Relaxed structures: F-43m CdTe(110) on F-43m BAs(110)

1 cell of CdTe(110) on 2 of BAs(110), with [1-10] along [001]; the film is strained by +3.6% and +3.6% in the plane and −2.9% along its normal. The learned potential PET-MAD placed the film on the substrate, for up to three pairs of terminations. DFT then relaxed up to 6 Å on each side of the interface, with the rest of the substrate held and the rest of the film rigid, and the same atoms of each slab alone.

The interface (28 As, 28 B, 10 Cd and 10 Te atoms), relaxed in r2SCAN+rVV10:
76
Lattice="0 4.7805 0 -6.7606 0 0 0 0 57.6" pbc="T T F"
As -3.384 1.116 6.524
As -0.004 1.116 6.524
B -5.073 2.119 7.051
B -1.693 2.119 7.051
B -3.381 4.776 8.35
B -0.001 4.776 8.35
As -5.071 3.611 8.365
As -1.69 3.611 8.365
As -6.758 1.188 10.051
As -3.378 1.188 10.051
B -5.068 2.383 10.068
B -1.688 2.383 10.068
B -3.38 0 11.743
B 0 0 11.743
As -5.07 3.585 11.743
As -1.69 3.585 11.743
As -3.38 1.195 13.434
As 0 1.195 13.434
B -5.07 2.39 13.434
B -1.69 2.39 13.434
B -3.38 0 15.124
B 0 0 15.124
As -5.07 3.585 15.124
As -1.69 3.585 15.124
As -3.38 1.195 16.814
As 0 1.195 16.814
B -5.07 2.39 16.814
B -1.69 2.39 16.814
B -3.38 0 18.504
B 0 0 18.504
As -5.07 3.585 18.504
As -1.69 3.585 18.504
As -3.38 1.195 20.194
As 0 1.195 20.194
B -5.07 2.39 20.194
B -1.69 2.39 20.194
B -3.38 0 21.884
B 0 0 21.884
As -5.07 3.585 21.884
As -1.69 3.585 21.884
As -3.38 1.195 23.575
As 0 1.195 23.575
B -5.07 2.39 23.575
B -1.69 2.39 23.575
B -3.382 4.76 25.241
B -6.757 0.005 25.278
As -5.078 3.586 25.265
As -1.682 3.581 25.26
As -3.4 1.229 26.921
B -5.07 2.408 26.949
B -1.682 2.354 26.919
As -6.741 1.197 27.001
B -3.446 4.53 28.246
As -1.719 3.569 28.595
B -6.73 4.701 28.616
As -5.057 3.468 28.791
Te -0.119 0.609 30.889
Cd -1.683 2.915 31.105
Cd -5.026 0.518 33.008
Te -3.512 2.915 33.151
Te -0.03 0.546 35.275
Cd -1.646 2.937 35.276
Cd -5.026 0.547 37.516
Te -3.41 2.937 37.515
Te -0.03 0.546 39.755
Cd -1.646 2.937 39.756
Cd -5.026 0.547 41.996
Te -3.41 2.937 41.995
Te -0.03 0.546 44.235
Cd -1.646 2.937 44.236
Cd -5.026 0.547 46.477
Te -3.41 2.937 46.475
Te -0.065 0.56 48.701
Cd -1.673 2.951 48.782
Cd -4.539 0.565 50.323
Te -3.29 2.953 51.087

The strained slab of F-43m CdTe(110) alone (10 Cd and 10 Te atoms), relaxed in r2SCAN+rVV10:
20
Lattice="0 4.7805 0 -6.7606 0 0 0 0 33.6" pbc="T T F"
Te -6.679 0.561 6.593
Cd -1.164 2.953 7.357
Cd -5.054 0.558 8.892
Te -3.448 2.947 8.977
Te -0.032 0.544 11.195
Cd -1.648 2.934 11.196
Cd -5.029 0.544 13.436
Te -3.412 2.934 13.435
Te -0.032 0.544 15.675
Cd -1.648 2.934 15.677
Cd -5.029 0.544 17.917
Te -3.412 2.934 17.915
Te -0.032 0.544 20.155
Cd -1.648 2.934 20.157
Cd -5.029 0.544 22.397
Te -3.412 2.934 22.395
Te -0.067 0.557 24.622
Cd -1.676 2.949 24.703
Cd -4.541 0.563 26.244
Te -3.292 2.951 27.007
